Relaxed surfaces of Li2MgTa2Nb2O8 (Pm)

Miller indices refer to the conventional cell with roughly a = 5.0 Å, b = 2.9 Å, c = 10.5 Å, beta = 89.3°. A slab's termination, or an adsorbate's site, needn't be the most stable one. Unless it was free, the lattice is the bulk crystal's, which may come from another functional.

A (001) slab (2 Li, 1 Mg, 2 Nb, 8 O and 2 Ta atoms), relaxed in r2SCAN with the first 5 atoms held:
15
Lattice="2.9106 0 0 0 5.007 0 0 0 25.442" pbc="T T F"
O 0 1.602 11.329
O 1.455 4.246 11.43
Mg 0 0.056 12.714
O 1.455 0.88 13.999
O 0 3.518 14.095
Li 1.455 2.552 7.838
O 0 1.722 8.69
O 1.455 4.121 8.799
Nb 1.455 0.827 10.003
Nb 0 3.328 10.12
Ta 0 1.811 15.363
Ta 1.455 4.275 15.391
O 1.455 0.937 16.722
O 0 3.475 16.685
Li 0 0.124 17.603

A (001) slab (2 Li, 1 Mg, 2 Nb, 8 O and 2 Ta atoms), relaxed in r2SCAN with the first 8 atoms held:
15
Lattice="2.9106 0 0 0 5.007 0 0 0 24.1586" pbc="T T F"
O 1.455 0.856 10.144
O 0 3.329 10.169
Li 0 0 11.443
Li 1.455 2.503 11.445
O 0 1.679 12.715
O 1.455 4.15 12.744
Nb 1.455 0.837 14.019
Nb 0 3.323 14.09
O 1.455 0.842 7.653
O 0 3.35 7.659
Ta 0 1.674 8.808
Ta 1.455 4.178 8.822
O 0 1.613 15.34
O 1.455 4.237 15.432
Mg 0 0.092 16.717
